Relaxed structures from a DFT study of the B20 CoSi(001) / 15.6 O atoms per nm² / B20 CoSi(001) junction

They can include metastable forms and reference structures, such as a clean host or a free molecule. Learned potentials proposed many of the starting structures, and made any amorphous part.

The stack (Co85O12Si85), relaxed in r2SCAN under constraints:
182
Lattice="8.7648 0 0 0 8.7648 0 0 0 40" pbc="T T F"
Si 0.047 0.868 6.547
Si 4.429 0.868 6.547
Co 0.915 3.106 6.5
Co 5.297 3.106 6.5
Si 0.047 5.25 6.547
Si 4.429 5.25 6.547
Co 0.915 7.488 6.5
Co 5.297 7.488 6.5
Co 2.191 0.915 7.415
Co 6.574 0.915 7.415
Si 3.059 3.059 7.368
Si 7.441 3.059 7.368
Co 2.191 5.297 7.415
Co 6.574 5.297 7.415
Si 3.059 7.441 7.368
Si 7.441 7.441 7.368
Co 0 0 8.691
Co 4.382 0 8.691
Si 0.868 2.238 8.738
Si 5.25 2.238 8.738
Co 0 4.382 8.691
Co 4.382 4.382 8.691
Si 0.868 6.621 8.738
Si 5.25 6.621 8.738
Si 2.238 0.047 9.559
Si 6.621 0.047 9.559
Co 3.106 2.191 9.606
Co 7.488 2.191 9.606
Si 2.238 4.429 9.559
Si 6.621 4.429 9.559
Co 3.106 6.574 9.606
Co 7.488 6.574 9.606
Si 0.053 0.864 10.931
Si 4.424 0.863 10.936
Co 0.915 3.099 10.891
Co 5.289 3.1 10.88
Si 0.057 5.247 10.934
Si 4.421 5.245 10.934
Co 0.921 7.485 10.892
Co 5.289 7.486 10.887
Si 7.428 3.06 11.739
Si 7.433 7.433 11.748
Co 2.197 0.924 11.804
Co 6.567 0.893 11.782
Si 3.043 3.067 11.763
Co 2.195 5.287 11.815
Co 6.566 5.299 11.776
Si 3.055 7.439 11.763
Co 4.357 0.011 13.094
Si 0.834 2.211 13.148
Si 5.24 2.232 13.115
Co 4.368 4.372 13.067
Co 8.751 4.378 13.06
Si 0.876 6.599 13.135
Si 5.239 6.605 13.127
Co 8.741 8.753 13.062
Co 7.449 2.179 13.899
Si 6.626 4.438 13.918
Si 2.195 0.118 13.974
Si 6.643 0.052 13.96
Co 3.088 2.242 14.007
Co 7.487 6.55 13.973
Co 3.124 6.578 13.97
Si 2.315 4.444 14.094
Co 0.882 3.122 15.202
Co 5.373 3.143 15.193
Co 0.913 7.525 15.189
Co 5.265 7.467 15.214
Si 4.422 0.96 15.43
Si 0.073 5.226 15.412
Co 8.727 0.933 15.642
Si 4.443 5.251 15.585
Si 7.478 3.024 16.011
Si 7.441 7.614 16.038
Co 6.457 0.876 16.147
Co 2.328 1.049 16.076
Si 3.082 7.572 16.068
Co 3.18 3.292 16.177
Co 6.708 5.297 16.183
Co 2.187 5.543 16.176
Co 0.04 6.496 17.284
Si 0.497 0.948 17.796
Si 5.524 0.181 18.095
O 2.155 1.202 18.094
O 3.235 3.567 18.201
Si 2.158 4.893 18.299
Si 6.651 5.208 18.383
O 4.372 7.754 18.396
O 0.394 8.263 18.607
O 4.798 1.543 18.663
O 8.445 2.012 18.743
Si 3.311 2.073 18.836
O 7.805 6.318 18.885
O 0.846 4.251 19.038
O 6.637 8.606 19.236
O 5.345 5.568 19.374
O 2.804 5.82 19.549
Si 8.381 3.366 19.67
Si 4.174 6.778 19.748
Si 7.978 7.793 19.709
O 2.994 2.093 20.424
Co 6.349 4.268 20.476
Si 3.062 0.978 21.749
Co 2.885 5.481 21.669
Co 8.225 3.228 21.846
Si 7.461 5.532 21.836
Co 3.953 7.664 21.791
Si 7.457 1.042 21.891
Co 3.865 3.329 21.878
Co 8.254 7.716 21.859
Si 1.715 7.551 22.324
Si 6.05 3.111 22.449
Si 1.631 3.267 22.514
Si 6.073 7.585 22.477
Co 0.886 1.044 22.721
Co 5.189 1.013 22.722
Co 5.239 5.383 22.659
Co 0.748 5.45 22.752
Si 3.824 2.343 23.946
Co 2.993 4.526 23.928
Si 3.806 6.685 23.871
Co 2.979 0.073 23.961
Co 7.378 0.103 24.01
Si 8.259 2.337 24.011
Co 7.35 4.464 23.964
Si 8.237 6.743 24.032
Si 0.861 0.121 24.807
Si 5.216 0.116 24.803
Si 0.843 4.512 24.81
Si 5.221 4.523 24.78
Co 1.739 2.279 24.876
Co 6.107 2.269 24.866
Co 6.106 6.649 24.869
Co 1.734 6.654 24.885
Co 3.902 3.203 26.121
Co 3.902 7.564 26.124
Si 3.041 0.949 26.187
Si 7.42 0.961 26.202
Co 8.28 3.195 26.155
Si 3.043 5.339 26.178
Si 7.417 5.337 26.19
Co 8.288 7.58 26.17
Si 1.663 3.146 27.009
Si 6.036 3.149 27.001
Si 1.668 7.526 27.008
Si 6.037 7.527 27.003
Co 0.799 1.002 27.059
Co 5.171 1.003 27.052
Co 0.795 5.38 27.055
Co 5.174 5.383 27.051
Co 2.984 0.09 28.334
Co 7.367 0.09 28.334
Co 2.984 4.472 28.334
Co 7.367 4.472 28.334
Si 3.852 2.328 28.381
Si 8.234 2.328 28.381
Si 3.852 6.711 28.381
Si 8.234 6.711 28.381
Si 0.84 0.137 29.202
Si 5.223 0.137 29.202
Co 1.708 2.281 29.249
Co 6.09 2.281 29.249
Si 0.84 4.52 29.202
Si 5.223 4.52 29.202
Co 1.708 6.664 29.249
Co 6.09 6.664 29.249
Co 3.899 3.196 30.525
Co 8.281 3.196 30.525
Co 3.899 7.578 30.525
Co 8.281 7.578 30.525
Si 3.031 0.958 30.573
Si 7.414 0.958 30.573
Si 3.031 5.34 30.573
Si 7.414 5.34 30.573
Co 0.793 1.005 31.44
Co 5.176 1.005 31.44
Si 1.661 3.149 31.393
Si 6.043 3.149 31.393
Co 0.793 5.387 31.44
Co 5.176 5.387 31.44
Si 1.661 7.531 31.393
Si 6.043 7.531 31.393

The stack (Co85O12Si85), relaxed in r2SCAN under constraints:
182
Lattice="8.7648 0 0 0 8.7648 0 0 0 40" pbc="T T F"
Si 0.047 0.868 6.547
Si 4.429 0.868 6.547
Co 0.915 3.106 6.5
Co 5.297 3.106 6.5
Si 0.047 5.25 6.547
Si 4.429 5.25 6.547
Co 0.915 7.488 6.5
Co 5.297 7.488 6.5
Co 2.191 0.915 7.415
Co 6.574 0.915 7.415
Si 3.059 3.059 7.368
Si 7.441 3.059 7.368
Co 2.191 5.297 7.415
Co 6.574 5.297 7.415
Si 3.059 7.441 7.368
Si 7.441 7.441 7.368
Co 0 0 8.691
Co 4.382 0 8.691
Si 0.868 2.238 8.738
Si 5.25 2.238 8.738
Co 0 4.382 8.691
Co 4.382 4.382 8.691
Si 0.868 6.621 8.738
Si 5.25 6.621 8.738
Si 2.238 0.047 9.559
Si 6.621 0.047 9.559
Co 3.106 2.191 9.606
Co 7.488 2.191 9.606
Si 2.238 4.429 9.559
Si 6.621 4.429 9.559
Co 3.106 6.574 9.606
Co 7.488 6.574 9.606
Si 0.055 0.87 10.933
Si 4.425 0.865 10.94
Co 0.917 3.098 10.895
Co 5.293 3.096 10.886
Si 0.054 5.244 10.933
Si 4.423 5.24 10.931
Co 0.921 7.49 10.884
Co 5.288 7.487 10.882
Si 7.433 7.443 11.734
Co 2.193 0.926 11.814
Co 6.57 0.903 11.789
Si 3.046 3.057 11.768
Si 7.431 3.054 11.757
Co 2.194 5.283 11.807
Co 6.566 5.29 11.775
Si 3.055 7.441 11.754
Co 4.347 0.004 13.093
Si 5.254 2.227 13.132
Co 4.376 4.363 13.066
Co 8.759 4.378 13.062
Si 0.887 6.625 13.113
Si 5.234 6.6 13.107
Co 8.747 8.763 13.057
Si 0.833 2.209 13.18
Si 6.641 4.438 13.938
Co 7.491 6.583 13.918
Si 2.189 0.103 13.989
Si 6.648 0.05 13.961
Co 3.093 2.229 14.024
Co 7.47 2.173 13.962
Si 2.305 4.422 14.043
Co 3.113 6.565 13.961
Co 0.937 3.135 15.247
Co 5.399 3.121 15.213
Co 0.921 7.495 15.218
Co 5.249 7.458 15.18
Si 0.072 5.328 15.291
Si 4.436 0.917 15.435
Si 4.43 5.241 15.548
Co 8.745 0.865 15.716
Si 7.443 7.543 16.037
Co 2.351 1.016 16.089
Si 7.479 2.946 16.138
Co 6.635 5.424 16.111
Co 2.186 5.456 16.146
Si 3.077 7.511 16.088
Co 6.475 0.825 16.157
Co 3.245 3.252 16.185
Co 8.658 4.444 17.259
Si 0.581 0.904 17.886
Si 5.602 0.146 18.122
O 2.241 1.244 18.087
O 3.386 3.558 18.206
Si 2.311 4.87 18.264
Si 6.767 5.355 18.301
O 4.434 7.73 18.402
O 4.891 1.505 18.717
O 8.508 1.946 18.84
O 0.563 8.316 18.781
Si 3.413 2.064 18.854
O 0.952 4.159 18.942
O 7.949 6.281 18.945
O 6.732 8.533 19.227
O 5.452 5.548 19.341
O 2.887 5.79 19.538
Si 8.404 3.355 19.651
Si 4.264 6.747 19.748
Si 8.103 7.742 19.699
O 3.061 2.108 20.435
Co 6.416 4.284 20.497
Co 2.946 5.485 21.672
Si 3.13 0.987 21.754
Co 8.299 3.26 21.843
Si 7.528 5.559 21.841
Co 4.021 7.665 21.788
Si 7.53 1.055 21.886
Co 3.934 3.348 21.884
Co 8.323 7.731 21.887
Si 1.784 7.576 22.314
Si 6.122 3.13 22.441
Si 1.699 3.287 22.52
Si 6.142 7.608 22.482
Co 5.256 1.034 22.723
Co 0.953 1.065 22.725
Co 5.292 5.412 22.665
Co 0.821 5.478 22.759
Co 3.055 4.545 23.936
Si 3.869 6.707 23.879
Co 3.043 0.092 23.964
Co 7.44 0.131 24.021
Si 3.89 2.363 23.951
Si 8.32 2.362 24.006
Co 7.412 4.488 23.969
Si 8.299 6.763 24.043
Si 0.923 0.144 24.81
Si 5.28 0.14 24.808
Si 0.906 4.534 24.815
Si 5.286 4.548 24.783
Co 1.803 2.301 24.88
Co 6.17 2.293 24.871
Co 1.798 6.678 24.892
Co 6.168 6.678 24.877
Co 3.966 3.227 26.123
Co 3.965 7.589 26.129
Si 3.104 0.973 26.191
Si 7.484 0.986 26.207
Co 8.342 3.219 26.156
Si 3.106 5.362 26.183
Si 7.479 5.361 26.193
Co 8.353 7.604 26.177
Si 1.726 3.169 27.012
Si 6.099 3.173 27.005
Si 1.731 7.55 27.014
Si 6.1 7.551 27.008
Co 0.861 1.026 27.064
Co 5.234 1.028 27.057
Co 0.857 5.403 27.06
Co 5.237 5.407 27.056
Co 3.047 0.115 28.339
Co 7.43 0.115 28.339
Co 3.047 4.497 28.339
Co 7.43 4.497 28.339
Si 3.915 2.353 28.386
Si 8.297 2.353 28.386
Si 3.915 6.735 28.386
Si 8.297 6.735 28.386
Si 0.903 0.162 29.207
Si 5.286 0.162 29.207
Si 0.903 4.544 29.207
Si 5.286 4.544 29.207
Co 1.771 2.306 29.254
Co 6.153 2.306 29.254
Co 1.771 6.688 29.254
Co 6.153 6.688 29.254
Co 3.962 3.22 30.53
Co 8.344 3.22 30.53
Co 3.962 7.603 30.53
Co 8.344 7.603 30.53
Si 3.095 0.982 30.577
Si 7.477 0.982 30.577
Si 3.095 5.364 30.577
Si 7.477 5.364 30.577
Co 0.856 1.029 31.445
Co 5.239 1.029 31.445
Si 1.724 3.173 31.398
Si 6.106 3.173 31.398
Co 0.856 5.412 31.445
Co 5.239 5.412 31.445
Si 1.724 7.556 31.398
Si 6.106 7.556 31.398

The stack (Co85O12Si85), relaxed in r2SCAN under constraints:
182
Lattice="8.7648 0 0 0 8.7648 0 0 0 40" pbc="T T F"
Si 0.047 0.868 6.547
Si 4.429 0.868 6.547
Co 0.915 3.106 6.5
Co 5.297 3.106 6.5
Si 0.047 5.25 6.547
Si 4.429 5.25 6.547
Co 0.915 7.488 6.5
Co 5.297 7.488 6.5
Co 2.191 0.915 7.415
Co 6.574 0.915 7.415
Si 3.059 3.059 7.368
Si 7.441 3.059 7.368
Co 2.191 5.297 7.415
Co 6.574 5.297 7.415
Si 3.059 7.441 7.368
Si 7.441 7.441 7.368
Co 0 0 8.691
Co 4.382 0 8.691
Si 0.868 2.238 8.738
Si 5.25 2.238 8.738
Co 0 4.382 8.691
Co 4.382 4.382 8.691
Si 0.868 6.621 8.738
Si 5.25 6.621 8.738
Si 2.238 0.047 9.559
Si 6.621 0.047 9.559
Co 3.106 2.191 9.606
Co 7.488 2.191 9.606
Si 2.238 4.429 9.559
Si 6.621 4.429 9.559
Co 3.106 6.574 9.606
Co 7.488 6.574 9.606
Si 0.055 0.868 10.933
Si 4.423 0.863 10.936
Co 0.915 3.099 10.893
Co 5.292 3.098 10.882
Si 0.054 5.243 10.938
Si 4.423 5.243 10.931
Co 0.921 7.487 10.885
Co 5.293 7.486 10.883
Si 7.44 7.434 11.743
Co 2.191 0.931 11.816
Co 6.57 0.898 11.786
Si 3.039 3.063 11.768
Si 7.432 3.055 11.754
Co 2.191 5.286 11.811
Co 6.569 5.289 11.78
Si 3.05 7.443 11.753
Co 4.349 0.004 13.084
Si 5.242 2.225 13.106
Co 4.365 4.37 13.062
Co 8.752 4.373 13.071
Si 0.879 6.612 13.132
Si 5.24 6.6 13.106
Co 8.749 8.761 13.057
Si 0.831 2.215 13.181
Si 6.653 0.03 13.947
Co 7.458 2.159 13.944
Si 6.645 4.438 13.944
Co 3.113 6.584 13.946
Co 7.508 6.565 13.945
Si 2.183 0.113 13.99
Co 3.098 2.248 14.031
Si 2.294 4.444 14.071
Co 0.911 3.139 15.243
Co 5.341 3.124 15.166
Co 0.902 7.496 15.227
Co 5.266 7.456 15.176
Si 4.468 0.906 15.418
Si 0.066 5.314 15.458
Si 4.431 5.259 15.524
Co 0.014 0.885 15.743
Co 6.509 0.829 16.141
Co 2.398 1.049 16.077
Si 7.37 2.912 16.083
Co 6.635 5.424 16.116
Si 7.445 7.547 16.072
Si 3.093 7.566 16.05
Co 3.209 3.34 16.195
Co 2.215 5.543 16.158
Co 8.467 4.17 17.376
Si 0.729 1.146 17.87
O 2.421 1.304 18.049
Si 5.757 0.461 18.212
O 3.247 3.728 18.246
Si 2.335 5.157 18.322
Si 6.877 5.588 18.297
O 0.136 2.543 18.579
O 4.711 7.971 18.558
O 4.98 1.843 18.653
O 7.777 6.861 18.753
Si 3.465 2.245 18.861
O 0.632 8.751 18.993
O 0.947 4.789 19.137
O 6.889 0.402 19.399
O 5.555 5.662 19.356
O 3.051 6.042 19.548
Si 8.604 3.706 19.764
Si 4.446 6.922 19.813
Si 8.115 8.108 19.767
O 3.132 2.206 20.444
Co 6.544 4.451 20.5
Co 3.054 5.645 21.706
Si 3.226 1.121 21.786
Si 7.611 1.193 21.927
Co 8.403 3.376 21.887
Co 4.019 3.478 21.912
Si 7.632 5.703 21.858
Co 4.137 7.806 21.853
Co 8.409 7.864 21.928
Si 6.214 3.273 22.446
Si 1.882 7.707 22.359
Si 6.244 7.744 22.534
Si 1.797 3.416 22.551
Co 5.392 5.549 22.694
Co 1.047 1.192 22.767
Co 5.35 1.174 22.766
Co 0.915 5.608 22.797
Si 3.968 6.837 23.924
Co 3.139 0.226 24.008
Si 3.985 2.498 23.985
Co 7.509 4.614 23.991
Co 3.151 4.678 23.964
Co 7.534 0.264 24.064
Si 8.417 2.488 24.052
Si 8.396 6.893 24.081
Si 5.375 0.275 24.848
Si 1.003 4.663 24.849
Si 5.383 4.677 24.813
Si 1.02 0.274 24.85
Co 1.901 2.432 24.918
Co 6.267 2.427 24.911
Co 1.895 6.806 24.93
Co 6.266 6.804 24.914
Si 3.201 1.105 26.23
Si 7.58 1.117 26.247
Co 4.063 3.36 26.16
Co 8.439 3.351 26.194
Si 3.203 5.492 26.22
Si 7.576 5.49 26.229
Co 4.062 7.719 26.168
Co 8.45 7.734 26.215
Si 6.195 3.305 27.043
Si 6.198 7.681 27.046
Co 0.958 1.158 27.103
Co 5.33 1.158 27.096
Si 1.823 3.301 27.05
Co 0.954 5.533 27.097
Co 5.334 5.538 27.093
Si 1.828 7.681 27.052
Co 3.145 0.245 28.377
Co 7.527 0.245 28.377
Si 4.012 2.483 28.424
Si 8.395 2.483 28.424
Co 3.145 4.628 28.377
Co 7.527 4.628 28.377
Si 4.012 6.866 28.424
Si 8.395 6.866 28.424
Si 1.001 0.292 29.245
Si 5.383 0.292 29.245
Si 1.001 4.675 29.245
Si 5.383 4.675 29.245
Co 1.868 2.436 29.292
Co 6.251 2.436 29.292
Co 1.868 6.819 29.292
Co 6.251 6.819 29.292
Si 3.192 1.113 30.616
Si 7.574 1.113 30.616
Co 4.059 3.351 30.568
Co 8.442 3.351 30.568
Si 3.192 5.495 30.616
Si 7.574 5.495 30.616
Co 4.059 7.733 30.568
Co 8.442 7.733 30.568
Si 1.821 3.304 31.436
Si 6.203 3.304 31.436
Si 1.821 7.686 31.436
Si 6.203 7.686 31.436
Co 0.954 1.16 31.483
Co 5.336 1.16 31.483
Co 0.954 5.542 31.483
Co 5.336 5.542 31.483

The stack (Co84O12Si84), relaxed in r2SCAN under constraints:
180
Lattice="8.7648 0 0 0 8.7648 0 0 0 40" pbc="T T F"
Si 0.047 0.868 6.547
Si 4.429 0.868 6.547
Co 0.915 3.106 6.5
Co 5.297 3.106 6.5
Si 0.047 5.25 6.547
Si 4.429 5.25 6.547
Co 0.915 7.488 6.5
Co 5.297 7.488 6.5
Co 2.191 0.915 7.415
Co 6.574 0.915 7.415
Si 3.059 3.059 7.368
Si 7.441 3.059 7.368
Co 2.191 5.297 7.415
Co 6.574 5.297 7.415
Si 3.059 7.441 7.368
Si 7.441 7.441 7.368
Co 0 0 8.691
Co 4.382 0 8.691
Si 0.868 2.238 8.738
Si 5.25 2.238 8.738
Co 0 4.382 8.691
Co 4.382 4.382 8.691
Si 0.868 6.621 8.738
Si 5.25 6.621 8.738
Si 2.238 0.047 9.559
Si 6.621 0.047 9.559
Co 3.106 2.191 9.606
Co 7.488 2.191 9.606
Si 2.238 4.429 9.559
Si 6.621 4.429 9.559
Co 3.106 6.574 9.606
Co 7.488 6.574 9.606
Si 0.046 0.868 10.933
Si 4.438 0.869 10.936
Co 0.919 3.1 10.892
Co 5.299 3.102 10.879
Si 0.059 5.245 10.934
Si 4.426 5.246 10.931
Co 0.922 7.481 10.886
Co 5.3 7.488 10.883
Si 7.431 3.053 11.743
Si 3.057 7.432 11.748
Co 2.185 0.921 11.785
Co 6.57 0.896 11.818
Si 3.045 3.059 11.761
Co 2.196 5.278 11.817
Co 6.57 5.31 11.782
Si 7.431 7.437 11.758
Co 8.759 8.734 13.04
Si 5.243 2.235 13.142
Co 4.359 4.375 13.054
Co 8.733 4.369 13.051
Si 0.874 6.57 13.139
Si 5.25 6.606 13.137
Co 4.373 8.755 13.063
Si 0.853 2.211 13.209
Si 2.215 0.072 13.904
Co 3.105 2.216 13.944
Co 7.451 2.238 13.916
Si 6.606 4.431 13.903
Co 3.12 6.582 13.938
Co 7.504 6.568 13.998
Si 6.736 0.001 14.079
Si 2.328 4.427 14.108
Co 0.821 3.227 15.21
Co 5.32 3.183 15.207
Co 0.893 7.541 15.17
Co 5.241 7.456 15.203
Si 4.379 0.909 15.351
Co 8.659 0.952 15.457
Si 4.337 5.229 15.64
Si 0.021 5.361 15.59
Co 2.185 0.866 15.96
Co 6.553 5.39 16.037
Co 6.433 1.033 16.076
Si 3.078 7.594 16.06
Si 7.409 3.197 16.197
Co 2.205 5.598 16.152
Co 7.516 7.563 16.238
Si 0.334 1.547 17.511
O 1.925 2.149 17.549
Si 5.359 0.825 18.003
O 8.132 2.917 18.007
Si 6.544 5.934 18.128
O 4.53 2.214 18.3
O 7.473 7.32 18.304
Si 2.104 5.301 18.355
O 4.278 8.379 18.398
Si 3.018 2.482 18.735
O 0.287 0.524 18.753
O 0.551 5.073 18.86
O 2.918 4.039 19.118
O 5.195 6.139 19.124
O 6.488 0.76 19.196
Si 8.117 4.077 19.33
O 2.634 6.497 19.435
Si 7.792 8.528 19.463
Si 4.071 7.316 19.647
O 2.575 1.546 19.963
Co 6.205 4.896 20.209
Co 8.082 3.761 21.526
Co 2.75 6.104 21.501
Si 7.311 1.592 21.629
Si 2.929 1.695 21.567
Co 3.745 3.942 21.635
Si 7.349 6.099 21.563
Co 8.12 8.248 21.617
Co 3.867 8.231 21.679
Si 5.93 3.692 22.188
Si 1.518 3.794 22.196
Si 1.564 8.101 22.221
Si 5.974 8.162 22.257
Co 5.137 5.97 22.427
Co 0.709 1.619 22.514
Co 5.06 1.6 22.477
Co 0.614 5.985 22.513
Co 2.847 0.684 23.699
Si 3.733 2.951 23.728
Co 7.228 5.024 23.707
Co 2.849 5.088 23.685
Si 3.687 7.245 23.679
Co 7.244 0.674 23.775
Si 8.121 2.916 23.757
Si 8.109 7.304 23.791
Si 5.097 5.1 24.541
Si 0.726 0.699 24.578
Si 5.085 0.699 24.558
Co 1.619 2.859 24.625
Co 5.978 2.859 24.631
Si 0.712 5.078 24.573
Co 1.596 7.232 24.639
Co 5.975 7.226 24.626
Si 2.909 1.527 25.943
Co 3.771 3.784 25.892
Co 8.15 3.768 25.912
Si 2.909 5.916 25.939
Si 7.287 5.908 25.947
Co 3.773 8.143 25.886
Co 8.154 8.15 25.929
Si 7.289 1.535 25.96
Co 0.67 1.577 26.817
Co 5.04 1.578 26.809
Si 1.534 3.72 26.766
Si 5.907 3.725 26.765
Co 0.665 5.954 26.813
Co 5.045 5.959 26.809
Si 1.538 8.101 26.768
Si 5.907 8.104 26.765
Co 2.855 0.666 28.094
Co 7.237 0.666 28.094
Si 3.722 2.904 28.141
Si 8.105 2.904 28.141
Co 2.855 5.048 28.094
Co 7.237 5.048 28.094
Si 3.722 7.287 28.141
Si 8.105 7.287 28.141
Si 0.711 0.713 28.962
Si 5.093 0.713 28.962
Co 1.578 2.857 29.009
Co 5.961 2.857 29.009
Si 0.711 5.095 28.962
Si 5.093 5.095 28.962
Co 1.578 7.24 29.009
Co 5.961 7.24 29.009
Si 2.902 1.534 30.332
Si 7.284 1.534 30.332
Co 3.77 3.772 30.285
Co 8.152 3.772 30.285
Si 2.902 5.916 30.332
Si 7.284 5.916 30.332
Co 3.77 8.154 30.285
Co 8.152 8.154 30.285
Co 0.664 1.581 31.2
Co 5.046 1.581 31.2
Si 1.531 3.725 31.153
Si 5.914 3.725 31.153
Co 0.664 5.963 31.2
Co 5.046 5.963 31.2
Si 1.531 8.107 31.153
Si 5.914 8.107 31.153

The stack (Co86O12Si86), relaxed in r2SCAN under constraints:
184
Lattice="8.7648 0 0 0 8.7648 0 0 0 40" pbc="T T F"
Si 0.047 0.868 6.547
Si 4.429 0.868 6.547
Co 0.915 3.106 6.5
Co 5.297 3.106 6.5
Si 0.047 5.25 6.547
Si 4.429 5.25 6.547
Co 0.915 7.488 6.5
Co 5.297 7.488 6.5
Co 2.191 0.915 7.415
Co 6.574 0.915 7.415
Si 3.059 3.059 7.368
Si 7.441 3.059 7.368
Co 2.191 5.297 7.415
Co 6.574 5.297 7.415
Si 3.059 7.441 7.368
Si 7.441 7.441 7.368
Co 0 0 8.691
Co 4.382 0 8.691
Si 0.868 2.238 8.738
Si 5.25 2.238 8.738
Co 0 4.382 8.691
Co 4.382 4.382 8.691
Si 0.868 6.621 8.738
Si 5.25 6.621 8.738
Si 2.238 0.047 9.559
Si 6.621 0.047 9.559
Co 3.106 2.191 9.606
Co 7.488 2.191 9.606
Si 2.238 4.429 9.559
Si 6.621 4.429 9.559
Co 3.106 6.574 9.606
Co 7.488 6.574 9.606
Si 0.042 0.862 10.948
Si 4.436 0.867 10.927
Co 0.907 3.102 10.881
Co 5.3 3.094 10.889
Si 4.432 5.242 10.93
Si 0.05 5.252 10.928
Co 0.908 7.489 10.891
Co 5.311 7.483 10.882
Si 3.047 3.063 11.749
Si 3.049 7.439 11.748
Co 2.189 0.905 11.792
Co 6.569 0.916 11.812
Si 7.429 3.05 11.757
Co 2.188 5.308 11.781
Co 6.575 5.294 11.782
Si 7.439 7.441 11.769
Co 4.388 8.73 13.022
Si 0.856 2.235 13.114
Co 4.377 4.379 13.062
Co 8.736 4.395 13.053
Si 0.873 6.627 13.147
Si 5.265 6.601 13.13
Co 8.733 8.761 13.107
Si 5.213 2.183 13.209
Co 3.048 2.272 13.944
Si 6.622 4.445 13.935
Si 2.224 4.471 13.93
Si 2.329 0.119 14.006
Si 6.575 0.079 14.018
Co 7.485 2.186 13.973
Co 3.135 6.575 13.975
Co 7.501 6.555 13.999
Co 0.859 3.154 15.181
Co 5.34 7.421 15.232
Co 0.994 7.525 15.234
Co 5.306 3.186 15.252
Si 0.056 0.843 15.441
Co 4.401 0.848 15.382
Si 0.061 5.303 15.482
Si 4.445 5.303 15.5
Si 3.015 3.229 16.041
Si 7.487 3.203 16.086
Co 2.222 5.364 16.106
Si 3.189 7.643 16.116
Co 6.697 0.924 16.167
Co 2.162 1.132 16.177
Co 6.66 5.325 16.177
Si 7.436 7.505 16.192
Si 4.975 2.159 17.272
Co 8.752 2.007 17.383
Co 0.219 6.483 17.46
O 3.338 7.635 17.944
Si 2.198 0.263 18.138
O 5.537 0.939 18.232
Si 6.13 4.728 18.237
Si 1.522 4.884 18.252
O 5.116 3.408 18.356
O 0.921 3.344 18.636
O 0.9 8.132 18.654
O 5.284 5.953 18.952
O 7.779 1.852 19.135
Si 3.815 6.529 19.11
O 2.761 5.321 19.283
O 2.859 1.028 19.432
O 7.289 4.354 19.412
O 7.123 8.185 19.358
Si 6.454 0.879 19.644
Si 8.48 3.198 19.843
Si 8.557 7.568 19.778
Co 8.506 5.52 20.413
O 3.803 7.59 20.352
Si 3.763 0.517 20.705
Co 5.623 0.994 21.749
Co 0.243 7.499 21.948
Si 1.13 0.927 21.969
Co 0.277 3.135 21.953
Si 5.566 5.217 22.04
Si 1.229 5.395 22.02
Co 4.702 7.288 22.034
Co 4.636 3.177 22.06
Si 6.85 3.073 22.503
Si 6.835 7.71 22.523
Si 2.458 3.28 22.632
Co 3.287 1.111 22.765
Co 7.704 5.311 22.832
Co 2.485 7.628 22.783
Co 7.824 0.98 22.893
Co 3.379 5.368 22.89
Si 4.671 8.465 24.001
Co 1.194 1.944 24.101
Co 5.534 1.882 24.081
Si 0.276 4.053 24.147
Co 5.579 6.298 24.1
Si 0.362 8.392 24.11
Si 4.68 4.034 24.158
Co 1.116 6.228 24.162
Si 7.676 1.883 24.942
Si 3.288 6.313 24.912
Si 7.691 6.258 24.939
Si 3.323 1.89 24.963
Co 2.431 4.106 25.039
Co 6.794 4.116 25.019
Co 2.449 8.535 25.033
Co 6.802 8.493 24.986
Si 5.497 1.043 26.311
Si 1.102 1.054 26.329
Co 0.239 3.186 26.292
Co 4.639 3.192 26.3
Si 1.102 5.427 26.338
Si 5.495 5.445 26.328
Co 0.249 7.588 26.291
Co 4.634 7.589 26.257
Si 2.495 7.625 27.149
Si 6.866 7.627 27.133
Co 3.362 1.001 27.194
Co 7.731 1.005 27.189
Si 2.491 3.245 27.157
Si 6.868 3.248 27.152
Co 3.361 5.399 27.187
Co 7.734 5.392 27.203
Co 1.163 1.918 28.475
Co 5.545 1.918 28.475
Si 0.296 4.062 28.522
Si 4.678 4.062 28.522
Co 1.163 6.3 28.475
Co 5.545 6.3 28.475
Si 0.296 8.444 28.522
Si 4.678 8.444 28.522
Si 3.307 1.871 29.342
Si 7.69 1.871 29.342
Si 3.307 6.253 29.342
Si 7.69 6.253 29.342
Co 2.44 4.109 29.389
Co 6.822 4.109 29.389
Co 2.44 8.491 29.389
Co 6.822 8.491 29.389
Si 1.116 1.05 30.713
Si 5.498 1.05 30.713
Co 0.248 3.194 30.666
Co 4.631 3.194 30.666
Si 1.116 5.433 30.713
Si 5.498 5.433 30.713
Co 0.248 7.577 30.666
Co 4.631 7.577 30.666
Si 2.487 3.241 31.533
Si 6.869 3.241 31.533
Si 2.487 7.624 31.533
Si 6.869 7.624 31.533
Co 3.354 1.003 31.58
Co 7.737 1.003 31.58
Co 3.354 5.385 31.58
Co 7.737 5.385 31.58
